Relaxed point defects in SnTiO3BN (P3)

Each is one defect in a periodic cell, named by the atoms that it adds and removes. Nearby atoms may have rearranged, and its site needn't be the most stable one. Unless it was free, the lattice is the bulk crystal's, which may come from another functional.

One N vacancy (B16N15O48Sn16Ti16, net moment 1 μB), relaxed in r2SCAN:
111
Lattice="-10.0707 0 0 5.0354 -8.7215 0 0 0 19.5112" pbc="T T T"
Sn -0.032 -8.714 1.366
Sn 5.002 -8.714 1.364
Sn -2.551 -4.353 1.366
Sn 2.485 -4.353 1.366
O -1.818 -8.71 2.508
O 3.217 -8.711 2.509
O -4.173 -7.169 2.508
O 0.862 -7.169 2.509
O -1.66 -5.9 2.509
O 3.374 -5.901 2.511
O -4.337 -4.35 2.51
O 0.701 -4.349 2.512
O -6.691 -2.809 2.511
O -1.655 -2.809 2.51
O -4.179 -1.541 2.511
O 0.856 -1.54 2.507
Ti -5.068 -5.807 3.529
Ti -0.032 -5.806 3.53
Ti -7.588 -1.447 3.528
Ti -2.55 -1.447 3.527
Ti -2.55 -7.261 3.632
Ti 2.484 -7.26 3.636
Ti -5.069 -2.9 3.638
Ti -0.031 -2.898 3.638
O -3.283 -8.716 4.655
O 1.752 -8.717 4.657
O -0.924 -7.166 4.656
O 4.112 -7.167 4.657
O -3.446 -5.898 4.656
O 1.589 -5.9 4.659
O -5.8 -4.356 4.66
O -0.766 -4.355 4.659
O -3.441 -2.806 4.658
O 1.594 -2.801 4.657
O -5.964 -1.537 4.657
O -0.928 -1.535 4.658
Sn -0.033 -8.713 5.794
Sn 5.004 -8.712 5.796
Sn -2.552 -4.355 5.797
Sn 2.486 -4.355 5.804
B 1.351 -7.982 9.624
N 2.629 -7.215 9.596
B 2.646 -5.734 9.58
B -6.274 -3.741 9.579
N -5 -2.985 9.595
B -4.974 -1.495 9.623
N -3.707 -0.737 9.625
B -3.698 -8.008 9.747
B -1.175 -8.013 9.69
B 3.855 -7.991 9.69
N -2.436 -7.285 9.745
N 0.085 -7.275 9.664
B -2.441 -5.831 9.747
B 0.086 -5.822 9.702
N -1.182 -5.098 9.714
N 1.352 -5.081 9.701
B -3.714 -3.658 9.688
B -1.199 -3.643 9.706
B 1.31 -3.633 9.708
N -7.487 -2.947 9.699
N -2.459 -2.919 9.676
N 0.057 -2.91 9.715
B -7.478 -1.48 9.702
B -2.45 -1.462 9.653
B 0.064 -1.456 9.707
N -6.22 -0.753 9.665
N -8.738 -0.743 9.714
N -1.193 -0.726 9.679
N -4.964 -7.27 9.803
N -3.713 -5.103 9.803
B -4.945 -5.836 9.992
Sn -5.06 -5.812 13.583
Sn -0.023 -5.813 13.593
Sn -7.576 -1.451 13.593
Sn -2.542 -1.452 13.592
O -1.645 -8.63 14.733
O 3.389 -8.629 14.729
O -4.165 -7.368 14.729
O 0.866 -7.36 14.732
O -1.809 -5.811 14.729
O 3.223 -5.81 14.724
O -4.162 -4.263 14.725
O 0.87 -4.268 14.731
O -6.687 -2.999 14.729
O -1.651 -2.998 14.73
O 0.71 -1.451 14.732
O -4.326 -1.447 14.732
Ti 2.495 -7.266 15.75
Ti -2.543 -7.268 15.752
Ti -5.058 -2.905 15.751
Ti -0.025 -2.905 15.755
Ti -0.024 -8.719 15.863
Ti 5.014 -8.719 15.857
Ti -2.543 -4.359 15.855
Ti 2.494 -4.359 15.855
O -3.431 -8.626 16.883
O 1.606 -8.626 16.879
O -0.918 -7.356 16.88
O 4.118 -7.355 16.875
O -3.277 -5.816 16.875
O 1.764 -5.816 16.878
O -5.948 -4.266 16.874
O -0.914 -4.266 16.877
O -3.437 -2.997 16.879
O 1.599 -2.997 16.878
O -5.791 -1.455 16.88
O -0.756 -1.456 16.879
Sn -5.06 -5.812 18.02
Sn -0.022 -5.811 18.021
Sn -7.577 -1.453 18.023
Sn -2.541 -1.453 18.021
